Relaxed structures: amorphous SiO2/HfO2 with an oxide layer of 50% Nd and 50% Ta

Each slab has the added oxide between SiO2 below and HfO2 above. Learned potentials melted, quenched and relaxed it. DFT then relaxed only its middle, for up to 12 steps.

A slab (Hf24Nd4O112Si24Ta4), relaxed in r2SCAN:
168
Lattice="10.5 0 0 0 10.5 0 0 0 30" pbc="T T F"
O 8.393 4.509 5.275
O 8.244 7.063 5.265
O 7.973 9.884 5.349
O 0.347 5.81 5.486
O 7.394 2.097 5.617
O 5.726 4.216 5.75
O 3.001 4.612 5.779
Si 9.213 5.822 5.801
O 9.852 1.128 5.953
Si 8.248 0.815 6.125
Si 7.237 3.66 6.053
Si 8.273 8.459 6.106
O 0.649 3.451 6.196
Si 1.443 4.853 6.289
O 4.195 2.248 6.386
Si 4.308 3.884 6.473
O 9.821 8.393 6.543
Si 0.405 1.994 6.833
O 1.873 1.411 7.084
O 9.158 5.789 7.428
O 1.326 9.439 7.353
Si 3.43 1.327 7.473
O 7.431 8.527 7.521
O 3.8 10.243 7.578
O 7.784 0.582 7.679
O 7.485 3.846 7.666
O 1.698 5.361 7.82
Si 0.031 8.687 7.945
O 4.382 4.26 8.077
O 3.086 7.684 8.14
O 10.147 2.132 8.228
Si 2.68 9.255 8.201
Si 8.338 4.94 8.524
Si 7.905 9.722 8.56
Si 1.965 6.646 8.759
O 0.535 7.417 8.816
O 3.798 1.893 8.945
O 9.495 9.501 8.89
O 7.561 6.176 9.298
O 1.547 3.263 9.513
Si 5.034 3.575 9.54
O 9.424 4.271 9.507
Si 10.444 3.018 9.571
O 6.138 2.299 9.684
O 6.731 10.002 9.655
O 5.055 7.346 9.886
O 2.825 9.224 9.888
Si 2.778 2.449 10.188
O 2.561 6.486 10.241
O 5.837 4.779 10.251
Si 6.262 6.318 10.276
Si 6.711 0.965 10.434
Si 3.6 7.759 10.518
O 8.31 0.973 10.73
O 3.87 3.498 10.704
O 10.283 2.453 11.062
O 2.397 1.307 11.192
O 5.89 0.766 11.818
O 6.66 6.835 11.765
Si 9.251 1.562 11.904
O 3.561 8.13 12.055
Nd 2.365 9.998 12.378
O 10.279 0.467 12.699
O 8.271 2.257 12.931
Si 6.322 6.674 13.326
Si 5.557 0.939 13.378
O 5.196 5.49 13.531
O 4.25 10.481 13.645
O 5.433 2.509 13.8
O 7.734 6.12 13.929
O 5.819 7.981 14.156
Si 0.088 0.816 14.299
O 6.513 0.242 14.537
O 0.1 2.408 14.482
O 1.493 0.049 14.672
Ta 4.808 4.108 14.736
O 3.051 3.662 14.862
Nd 8.055 2.494 15.093
O 9.348 0.358 15.203
Si 8.495 5.985 15.336
Ta 5.12 9.415 15.296
O 9.279 4.584 15.505
O 9.602 7.21 15.494
Nd 1.032 3.829 15.882
O 3.495 8.458 15.911
O 6.282 3.795 15.957
O 4.205 0.404 16.234
O 4.48 5.413 16.306
O 7.448 6.206 16.526
O 1.548 6.216 16.617
Hf 2.369 10.433 16.59
O 6.147 9.006 16.842
O 1.48 1.721 16.935
Nd 8.297 9.94 16.907
O 0.889 9.024 17.028
O 7.194 1.458 17.14
Ta 0.076 7.413 17.116
Hf 3.445 6.832 17.232
Hf 6.252 5.097 17.602
O 8.956 7.973 18.057
O 0.176 3.498 18.229
O 5.318 6.72 18.291
O 9.764 0.687 18.464
O 5.385 3.429 18.707
O 2.164 0.305 18.846
Hf 6.137 1.458 18.777
Ta 0.847 1.732 18.822
O 3.498 8.26 18.778
O 2.865 5.581 18.903
O 0.211 6.523 18.867
O 4.812 10.438 18.903
Hf 5.795 8.607 18.98
O 7.756 5.194 19.111
O 7.308 10.181 19.172
Hf 1.02 4.828 19.534
O 2.165 3.022 19.744
Hf 8.831 7.001 19.916
O 7.635 2.131 20.054
Hf 8.856 0.401 20.249
O 7.131 7.77 20.16
Hf 4.03 3.565 20.266
Hf 3.374 10.037 20.345
Hf 3.309 6.974 20.494
O 9.629 9.031 20.52
O 0.144 1.448 20.724
O 4.819 1.749 20.706
Hf 7.92 4.046 20.754
O 9.811 4.864 20.752
O 4.808 5.31 20.828
O 2.137 8.606 20.928
O 4.817 8.633 20.905
O 1.823 5.662 21.221
O 7.334 5.65 21.889
O 9.434 7.029 22.024
O 8.884 2.924 22.242
O 3.773 3.395 22.352
Hf 10.198 8.925 22.426
O 3.79 0.015 22.512
O 6.404 0.013 22.461
O 9.111 0.118 22.49
O 6.301 3.46 22.471
O 3.84 6.865 22.476
O 1.019 3.488 22.695
Hf 0.349 5.484 22.678
Hf 5.28 1.742 22.848
Hf 5.386 5.275 22.878
Hf 10.448 1.686 22.955
O 1.091 10.329 23.019
O 1.112 7.433 23.225
Hf 5.187 8.954 23.19
Hf 7.962 6.697 23.549
O 5.986 7.223 23.679
Hf 7.873 3.388 23.873
O 9.265 5.121 23.885
Hf 7.74 0.075 24.026
Hf 2.567 3.491 23.997
O 8.701 8.596 23.988
Hf 2.807 6.837 24.134
Hf 2.666 0.211 24.158
O 3.913 1.812 24.388
O 6.634 1.827 24.356
O 3.992 5.103 24.397
O 6.835 5.062 24.375
O 1.537 5.246 24.439
O 9.109 1.745 24.507
O 1.436 1.821 24.56
O 3.368 8.792 24.583
O 6.124 9.632 24.765

A slab (Hf24Nd4O112Si24Ta4), relaxed in r2SCAN:
168
Lattice="10.5 0 0 0 10.5 0 0 0 30" pbc="T T F"
O 4.413 2.258 5.465
O 3.94 5.146 5.516
O 2.058 3.404 5.654
O 4.41 7.723 5.77
O 2.868 0.084 5.926
O 1.858 6.798 5.925
O 5.436 10.142 5.857
Si 3.628 3.621 5.999
O 9.622 7.086 5.974
O 7.02 7.79 6.131
Si 4.308 0.776 6.214
O 0.536 1.276 6.163
Si 3.434 6.524 6.252
O 0.703 9.109 6.344
Si 5.616 8.594 6.421
O 10.113 3.799 6.495
Si 0.883 2.815 6.583
O 7.891 5.193 6.604
Si 0.564 7.515 6.601
Si 8.194 6.815 6.725
Si 1.424 10.497 6.663
O 8.135 2.381 7.316
Si 8.693 3.921 7.268
O 3.928 3.719 7.588
O 4.317 1.161 7.806
O 3.536 6.479 7.861
O 5.439 8.671 8.037
O 1.507 2.741 8.1
O 0.491 7.145 8.198
O 1.609 0.13 8.285
O 6.822 0.281 8.334
O 8.406 7.182 8.306
Si 4.563 2.6 8.543
Si 7.302 1.797 8.6
O 6.127 2.892 8.641
O 8.848 4.271 8.829
Si 1.221 1.483 9.087
Si 9.74 7.282 9.244
Si 6.03 9.64 9.188
O 10.171 1.79 9.373
Si 3.661 6.53 9.464
Si 9.241 3.015 9.891
O 2.657 7.722 10.038
O 9.619 8.729 10.009
O 7.912 2.116 10.055
O 4.056 2.796 10.058
O 3.054 5.155 10.118
O 5.089 6.778 10.12
O 4.883 10.298 10.141
O 7.026 8.847 10.201
O 9.85 6.195 10.4
O 1.889 1.323 10.549
Si 3.755 4.061 11.066
Si 8.419 9.066 11.052
O 9.845 3.698 11.199
O 8.463 0.095 11.602
Si 9.481 5.229 11.649
Si 2.567 7.972 11.609
Si 4.627 10.274 11.737
Si 2.348 1.771 12.023
O 4.958 4.51 12.049
O 2.687 3.36 12.129
Nd 6.208 6.625 12.052
O 3.651 9.041 12.127
O 7.998 5.319 12.186
O 1.02 8.152 12.181
O 3.876 1.117 12.287
O 8.316 8.114 12.358
O 6.035 10.102 12.49
O 2.748 6.583 12.553
Si 7.367 0.571 12.719
O 6.913 2.079 12.834
O 0.124 5.587 12.765
Si 1.191 6.729 13.046
O 1.37 1.319 13.194
Nd 5.08 2.831 13.835
O 8.075 0.078 14.13
O 5.441 7.182 14.287
Nd 9.38 8.567 14.444
O 0.951 7.138 14.581
O 0.522 9.88 14.848
O 5.665 0.757 14.977
Ta 1.427 0.953 15.127
O 3.214 1.824 15.054
Ta 7.331 0.537 15.913
O 0.271 2.09 15.887
O 10.43 5.079 15.943
Ta 4.885 6.776 15.978
O 3.005 6.342 16.164
O 5.304 2.896 16.291
O 5.913 5.334 16.374
Ta 1.053 6.401 16.407
O 8.402 9.465 16.407
Hf 4.28 1.083 16.609
O 7.93 2.127 16.599
O 2.513 10.458 16.71
O 0.029 7.885 16.931
O 5.984 0.116 17.245
O 5.371 8.04 17.253
Nd 9.589 3.499 17.387
Hf 5.802 3.871 17.905
Hf 9.47 9.207 18.241
O 3.83 2.37 18.251
O 1.184 5.537 18.278
O 0.475 0.136 18.429
O 7.589 4.795 18.429
O 0.976 2.791 18.49
O 4.244 5.028 18.556
Hf 2.219 9.498 18.678
O 7.909 10.465 18.699
Hf 6.211 9.214 18.756
O 4.162 10.201 18.755
O 8.033 7.889 18.86
Hf 2.537 3.826 18.983
O 2.837 7.658 19.378
O 6.073 2.398 19.501
O 0.402 8.34 19.469
O 9.28 2.526 19.686
Hf 7.617 6.185 19.892
Hf 4.279 1.296 20.02
Hf 0.559 1.442 20.021
Hf 0.84 6.539 20.031
O 5.827 7.644 19.991
Hf 7.776 1.345 20.111
Hf 4.294 6.421 20.075
O 2.311 0.035 20.412
O 9.536 5.664 20.42
O 5.987 0 20.525
O 2.597 2.557 20.48
O 9.517 0.129 20.631
O 5.959 5.187 20.589
O 2.469 5.278 20.558
O 0.729 1.225 22.176
O 4.23 1.222 22.174
O 7.731 1.222 22.174
O 0.729 6.475 22.184
O 4.229 6.473 22.179
O 7.734 6.472 22.182
O 0.732 3.949 22.376
O 4.23 3.949 22.375
O 7.733 3.947 22.374
O 0.732 9.198 22.373
O 4.232 9.197 22.371
O 7.736 9.196 22.374
Hf 2.481 5.064 22.667
Hf 5.983 5.061 22.665
Hf 9.482 5.063 22.668
Hf 2.482 10.312 22.659
Hf 5.984 10.31 22.658
Hf 9.483 10.312 22.661
Hf 0.731 2.475 23.762
Hf 4.231 2.473 23.76
Hf 7.732 2.473 23.76
Hf 0.732 7.728 23.766
Hf 4.233 7.726 23.763
Hf 7.734 7.725 23.765
O 2.484 1.181 24.13
O 5.982 1.181 24.128
O 9.479 1.18 24.133
O 2.487 6.432 24.139
O 5.979 6.433 24.134
O 9.48 6.43 24.142
O 2.481 3.621 24.19
O 5.982 3.621 24.188
O 9.482 3.621 24.19
O 2.481 8.874 24.186
O 5.984 8.874 24.186
O 9.484 8.872 24.189

A slab (Hf24Nd4O112Si24Ta4), relaxed in r2SCAN:
168
Lattice="10.5 0 0 0 10.5 0 0 0 30" pbc="T T F"
O 0.461 9.756 5.356
O 0.655 1.933 5.461
O 9.621 7.134 5.551
O 3.019 0.403 5.789
O 9.746 4.379 5.855
Si 1.363 0.512 5.965
Si 9.87 8.713 6.049
O 8.379 9.39 6.039
Si 10.28 2.947 6.446
Si 9.252 5.818 6.499
O 5.738 10.232 6.468
Si 4.124 10.233 6.846
O 7.651 5.815 6.904
O 3.642 8.702 6.907
O 8.962 2.128 6.984
O 4.944 6.432 6.982
Si 7.14 9.61 7.096
O 2.16 6.698 7.445
O 0.056 8.493 7.502
O 1.25 0.537 7.582
Si 3.674 7.267 7.617
Si 6.43 6.566 7.697
O 0.745 3.134 7.761
O 6.796 8.162 7.76
O 10.139 5.967 7.855
Si 0.728 7.141 8.098
O 7.773 0.113 8.21
O 4.055 0.388 8.339
Si 8.644 1.46 8.436
Si 0.999 1.764 8.618
O 6.143 5.999 9.218
O 3.961 7.389 9.212
O 10.046 1.358 9.265
O 7.647 2.389 9.329
Si 3.171 0.341 9.738
O 2.26 1.728 9.65
O 0.963 7.389 9.69
O 1.999 9.736 10.015
Si 5.241 7.045 10.105
O 5.981 8.408 10.585
Si 7.158 1.984 10.82
Si 1.503 8.414 10.832
O 4.305 0.081 10.881
O 6.913 0.383 10.871
O 5.766 2.715 11.213
Si 5.727 9.879 11.321
O 4.814 6.268 11.461
O 2.861 7.979 11.617
O 8.333 2.361 11.867
O 8.325 5.051 11.868
O 0.335 8.553 11.978
O 0.166 3.611 12.174
O 2.353 5.53 12.329
O 3.375 3.036 12.364
Si 9.052 3.724 12.388
Si 3.439 6.673 12.351
Si 4.982 2.99 12.604
O 5.89 9.575 12.883
Nd 6.911 6.301 12.974
Ta 1.802 3.778 13.197
O 5.591 4.346 13.294
Si 0.09 8.173 13.566
O 4.245 7.037 13.741
O 5.243 1.835 13.755
O 9.332 7.099 13.857
O 8.737 3.741 14.026
O 1.476 7.543 14.123
O 1.505 2.494 14.449
O 10.182 9.545 14.379
O 0.507 5.009 14.509
Hf 5.732 0.116 14.643
O 3.036 4.718 14.663
O 3.994 9.549 14.721
O 7.636 10.156 15.036
Si 4.26 8.029 15.065
O 7.407 5.931 15.239
O 9.529 1.473 15.389
Si 8.591 2.826 15.395
Ta 1.936 6.04 15.437
Si 9.181 10.333 15.405
Ta 9.402 5.776 15.452
Nd 5.277 3.899 15.564
O 7.084 2.532 15.747
O 5.761 7.857 15.664
O 3.179 7.41 16.135
O 0.207 6.886 16.19
O 9.4 3.898 16.372
O 3.645 2.692 16.56
O 5.088 0.354 16.673
Nd 1.094 2.664 16.676
O 9.554 9.849 16.915
O 2.269 0.607 16.951
O 1.827 5.001 17.045
Si 3.767 1.199 17.127
Ta 6.781 6.887 17.084
O 5.511 5.503 17.239
O 8.612 6.198 17.31
Nd 1.557 8.957 17.429
O 6.69 8.537 18.117
O 10.185 1.673 18.549
O 4.137 1.274 18.724
O 3.672 9.094 18.747
O 0.838 7.116 18.79
O 7.195 0.772 18.921
O 7.076 3.763 18.881
Hf 5.437 10.092 18.929
Hf 9.132 10.451 18.876
O 3.728 6.4 19.004
Hf 1.928 5.414 19.093
O 6.983 6.25 19.06
O 0.427 9.66 19.243
O 0.256 4.192 19.274
Hf 8.73 4.932 19.259
O 3.329 3.888 19.382
Hf 5.244 4.981 19.397
O 8.763 8.833 20.199
Hf 7.121 2.277 20.37
Hf 0.012 2.402 20.4
Hf 3.668 7.845 20.449
Hf 3.769 2.244 20.471
Hf 7.191 7.667 20.489
Hf 0.344 8.037 20.501
O 5.539 8.832 20.545
O 5.44 3.472 20.74
O 8.772 3.527 20.704
O 9.004 1.013 20.83
O 1.871 1.63 20.789
O 8.905 6.266 20.788
O 5.408 0.932 20.851
O 1.888 6.212 20.954
O 5.399 6.261 20.958
O 2.055 8.823 20.998
O 0.175 2.174 22.563
O 3.672 2.175 22.56
O 7.174 2.176 22.561
O 0.177 7.427 22.556
O 3.675 7.425 22.558
O 7.177 7.427 22.557
O 0.171 4.899 22.757
O 3.675 4.899 22.756
O 7.172 4.898 22.755
O 0.174 10.147 22.756
O 3.674 10.148 22.753
O 7.176 10.15 22.755
Hf 1.924 0.762 23.044
Hf 5.425 0.763 23.042
Hf 8.926 0.764 23.046
Hf 1.923 6.012 23.041
Hf 5.424 6.014 23.042
Hf 8.922 6.012 23.043
Hf 0.173 3.426 24.147
Hf 3.674 3.426 24.145
Hf 7.171 3.426 24.145
Hf 0.174 8.674 24.144
Hf 3.674 8.677 24.142
Hf 7.175 8.677 24.142
O 1.924 2.131 24.517
O 5.423 2.13 24.515
O 8.925 2.132 24.517
O 1.923 7.381 24.512
O 5.426 7.382 24.513
O 8.924 7.381 24.514
O 1.923 4.572 24.568
O 5.423 4.572 24.569
O 8.92 4.572 24.571
O 1.925 9.822 24.57
O 5.423 9.822 24.567
O 8.923 9.823 24.572

A slab (Hf24Nd4O112Si24Ta4), relaxed in r2SCAN:
168
Lattice="10.5 0 0 0 10.5 0 0 0 30" pbc="T T F"
O 3.448 8.718 5.356
O 0.634 7.739 5.511
O 6.03 9.548 5.486
O 8.596 8.468 5.845
O 4.009 0.845 5.953
O 7.993 0.663 6.118
Si 2.166 7.961 6.082
Si 4.506 9.771 6.068
O 9.42 3.087 6.236
O 9.349 5.873 6.328
O 2.666 6.396 6.309
Si 7.485 9.611 6.259
O 3.148 3.468 6.42
Si 9.773 7.464 6.401
O 10.472 0.589 6.502
Si 9.185 1.55 6.796
Si 3.411 1.947 7.015
Si 9.834 4.478 7.042
Si 2.521 4.906 7.016
O 0.948 4.583 7.19
O 1.863 9.152 7.197
Si 1.078 0.036 7.558
O 2.069 1.305 7.673
O 4.611 9.432 7.665
O 7.209 9.273 7.822
O 10.144 7.732 7.978
O 4.399 2.02 8.313
O 8.902 1.745 8.396
O 3.348 5.159 8.374
O 9.188 4.302 8.53
Si 5.838 8.989 8.62
O 0.243 10.16 8.898
O 5.655 7.423 9.008
Si 10.234 8.662 9.343
Si 9.18 2.973 9.462
O 2.732 7.48 9.611
Si 3.035 5.912 9.729
Si 4.12 2.204 9.909
O 6.665 5.057 9.887
O 8.774 8.334 9.983
O 1.572 5.277 10.11
O 5.647 9.717 10.058
O 0.145 2.939 10.21
O 2.79 3.068 10.223
Si 5.847 6.397 10.234
O 5.482 2.784 10.494
O 8.073 3.041 10.63
O 0.698 8.468 10.649
O 3.747 0.84 10.678
Si 1.433 3.781 10.693
O 4.356 5.854 10.694
Si 6.654 3.794 10.929
Si 2.191 8.027 11.057
Si 4.568 10.076 11.23
O 6.708 7.2 11.353
Si 8.12 8.008 11.42
O 3.361 9.021 11.567
O 7.783 9.44 12.049
O 2.027 6.865 12.184
O 1.453 4.089 12.31
O 6.378 4.33 12.43
O 9.1 7.297 12.479
O 5.411 10.384 12.575
O 4.147 2.853 13.077
Si 1.683 5.567 13.112
Ta 7.011 10.076 13.614
O 0.576 0.459 13.84
O 8.248 0.941 13.815
O 0.265 5.82 13.862
Nd 2.225 2.124 13.985
Ta 5.261 3.942 14.041
O 2.862 5.343 14.149
Ta 9.452 7.11 14.364
Si 9.759 1.079 14.532
O 8.123 8.741 14.624
O 3.301 0.145 14.778
O 6.483 2.887 14.8
O 9.944 2.633 14.858
O 5.504 5.822 15.054
O 5.884 9.778 15.194
O 8.224 5.999 15.272
O 0.125 7.981 15.486
O 3.954 3.541 15.665
Si 4.355 9.939 15.791
O 9.572 0.185 15.92
Si 6.773 6.082 16.076
O 3.589 8.513 16.146
Nd 1.391 9.885 16.09
O 1.824 1.702 16.257
Nd 3.295 6.238 16.277
Nd 8.231 2.927 16.449
Hf 7.981 9.534 16.7
O 6.715 7.552 16.821
O 7.271 0.863 16.963
O 1.817 4.455 17
O 6.767 4.752 17.002
Ta 2.894 2.918 17.104
O 4.487 0.299 17.173
O 9.276 9.064 18.162
O 4.506 2.808 18.348
O 9.638 3.154 18.316
O 4.592 6.083 18.349
O 1.679 9.451 18.448
O 1.914 6.472 18.53
Hf 5.876 1.025 18.555
O 9.896 6.148 18.638
O 6.756 9.574 18.562
O 7.036 2.736 18.687
O 1.929 2.744 18.824
Hf 0.566 4.452 18.885
Hf 5.905 7.751 18.911
Hf 5.9 4.457 18.983
O 7.082 6.157 19.016
Hf 0.408 7.909 19.001
O 4.274 0.747 19.892
O 4.196 8.136 19.904
O 9.474 0.842 20.115
Hf 8.568 2.61 20.115
Hf 3.168 6.217 20.087
Hf 8.346 9.732 20.143
Hf 2.834 9.773 20.117
Hf 3.263 2.545 20.249
O 4.321 4.441 20.322
Hf 8.595 6.088 20.284
O 6.959 0.892 20.496
O 9.671 4.364 20.499
O 9.551 7.982 20.49
O 1.786 4.635 20.56
O 1.732 7.959 20.637
O 6.956 8.034 20.636
O 1.907 0.968 20.719
O 7.099 4.363 20.658
O 2.936 2.714 22.28
O 8.186 2.704 22.281
O 2.939 6.202 22.275
O 8.188 6.206 22.278
O 2.938 9.705 22.279
O 8.189 9.7 22.28
O 0.409 2.708 22.471
O 5.661 2.703 22.474
O 0.412 6.206 22.468
O 5.663 6.203 22.471
O 0.414 9.709 22.474
O 5.663 9.702 22.471
Hf 1.527 0.959 22.764
Hf 6.777 0.953 22.765
Hf 1.53 4.457 22.761
Hf 6.778 4.455 22.764
Hf 1.53 7.954 22.759
Hf 6.781 7.953 22.764
Hf 4.193 2.705 23.862
Hf 9.443 2.705 23.864
Hf 4.194 6.202 23.86
Hf 9.446 6.204 23.861
Hf 4.194 9.702 23.862
Hf 9.444 9.703 23.863
O 2.9 0.96 24.233
O 8.15 0.954 24.234
O 2.901 4.46 24.237
O 8.152 4.457 24.234
O 2.902 7.954 24.231
O 8.153 7.955 24.238
O 0.091 0.956 24.289
O 5.34 0.951 24.287
O 0.094 4.455 24.287
O 5.343 4.453 24.288
O 0.094 7.953 24.284
O 5.343 7.952 24.288

A slab (Hf24Nd4O112Si24Ta4), relaxed in r2SCAN:
168
Lattice="10.5 0 0 0 10.5 0 0 0 30" pbc="T T F"
O 0.962 0.732 5.53
O 6.463 9.793 5.477
O 8.982 10.395 5.538
O 8.366 7.775 5.715
O 3.79 0.089 5.759
O 9.45 2.54 5.779
O 7.145 3.904 5.858
Si 9.97 1.032 6.138
O 9.337 5.275 6.088
Si 7.912 9.303 6.056
O 4.889 5.607 6.161
O 4.597 8.189 6.205
Si 5.062 9.721 6.315
Si 2.286 0.317 6.395
O 4.737 3.018 6.401
Si 8.681 3.822 6.426
Si 5.747 4.28 6.593
Si 9.066 6.73 6.77
Si 4.341 6.861 7.066
O 0.046 7.358 7.1
O 1.889 9.407 7.106
O 2.49 1.681 7.268
O 2.732 6.909 7.411
Si 3.699 2.698 7.591
Si 1.471 7.931 7.664
O 7.829 9.237 7.69
O 9.979 0.842 7.754
O 5.452 10.163 7.854
O 8.748 3.639 8.046
O 8.011 6.479 8.029
O 3.157 4.156 8.131
O 6.177 4.528 8.143
O 5.326 6.929 8.376
Si 6.807 9.943 8.744
O 4.516 2.015 8.81
O 0.675 4.201 8.77
Si 6.609 5.971 8.75
Si 9.391 0.792 9.245
O 1.398 8.045 9.249
O 7.718 0.681 9.348
Si 9.736 3.695 9.327
Si 2.164 4.373 9.429
O 9.79 2.183 9.951
O 10.075 10.046 9.992
O 6.514 9.016 10.073
Si 3.776 1.901 10.275
O 2.143 5.776 10.263
O 6.757 6.252 10.322
O 2.649 3.135 10.385
O 9.179 4.642 10.511
O 3.123 0.501 10.624
Si 1.96 7.378 10.617
O 8.782 7.865 10.661
Si 7.187 7.726 10.852
Si 9.845 8.955 11.186
O 3.191 8.014 11.373
O 4.876 2.25 11.458
O 0.71 8.121 11.574
Si 8.893 4.209 12.076
O 7.724 3.118 12.152
O 6.857 7.744 12.431
O 9.363 9.844 12.436
Nd 2.348 9.895 12.413
Nd 7.11 1.107 12.489
O 10.268 3.549 12.641
O 8.457 5.546 12.942
Hf 3.929 2.927 13.126
O 2.6 4.308 13.148
O 2.322 1.753 13.314
Si 7.652 6.829 13.574
Ta 1.125 3.231 14.013
O 5.437 1.639 14.068
O 8.768 7.816 14.231
O 7.934 0.234 14.408
O 0.738 10.087 14.415
O 0.491 5.102 14.576
O 3.151 9.106 14.564
Ta 9.31 9.586 14.61
O 4.926 3.971 14.679
O 6.621 6.431 14.696
O 1.008 7.665 14.906
Si 5.897 2.706 15.232
O 10.341 2.621 15.276
O 7.427 3.025 15.275
Si 1.716 9.089 15.312
Si 1.197 6.195 15.52
Nd 4.804 7.553 15.495
O 2.345 3.26 15.603
Nd 9.086 4.309 15.863
O 2.77 6.014 15.888
Hf 3.772 4.25 16.412
O 9.526 9.545 16.472
O 5.562 9.236 16.627
O 5.2 2.585 16.704
O 0.242 6.038 16.833
O 1.669 9.247 16.91
O 5.123 5.798 17.046
Hf 0.131 9.672 18.172
O 6.679 0.796 18.438
O 3.808 3.866 18.416
O 9.244 4.128 18.422
O 6.858 7.524 18.422
O 9.434 0.948 18.54
O 1.354 0.982 18.487
Hf 5.513 9.58 18.485
O 4.148 0.675 18.595
O 1.214 4.028 18.62
O 4.278 7.732 18.639
O 6.394 4.309 18.71
O 9.819 7.769 18.701
Hf 5.433 2.392 18.804
Hf 0.08 5.833 18.798
Ta 5.603 6.158 18.853
Ta 0.228 2.421 19.068
O 1.691 9.285 19.701
O 1.764 6.136 19.843
Hf 2.787 0.614 20.014
Hf 8.018 0.668 20.013
Hf 8.21 7.809 20.025
Hf 2.774 4.166 20.056
Hf 7.926 4.231 20.081
Hf 2.946 7.806 20.103
O 6.932 9.415 20.082
O 6.934 2.446 20.298
O 4.254 5.848 20.414
O 6.959 6.048 20.37
O 1.59 2.411 20.462
O 4.149 2.488 20.502
O 9.479 2.54 20.533
O 9.443 5.869 20.492
O 9.416 9.566 20.486
O 4.122 9.501 20.565
O 3.034 0.721 22.177
O 8.287 0.727 22.162
O 3.034 4.21 22.183
O 8.287 4.222 22.163
O 3.037 7.708 22.176
O 8.289 7.72 22.16
O 0.312 0.723 22.372
O 5.557 0.722 22.36
O 0.312 4.221 22.375
O 5.559 4.221 22.366
O 0.315 7.723 22.367
O 5.561 7.719 22.356
Hf 4.439 2.47 22.662
Hf 9.696 2.473 22.654
Hf 4.442 5.969 22.661
Hf 9.698 5.973 22.65
Hf 4.444 9.469 22.654
Hf 9.699 9.472 22.651
Hf 7.028 0.723 23.745
Hf 7.031 4.223 23.747
Hf 7.03 7.722 23.742
Hf 1.779 0.718 23.763
Hf 1.777 4.218 23.767
Hf 1.779 7.718 23.761
O 3.071 2.463 24.14
O 8.318 2.476 24.119
O 3.07 5.967 24.136
O 8.319 5.976 24.114
O 3.071 9.464 24.124
O 8.318 9.473 24.112
O 0.627 2.47 24.191
O 5.879 2.472 24.182
O 0.627 5.973 24.188
O 5.88 5.976 24.182
O 0.628 9.47 24.189
O 5.879 9.472 24.175
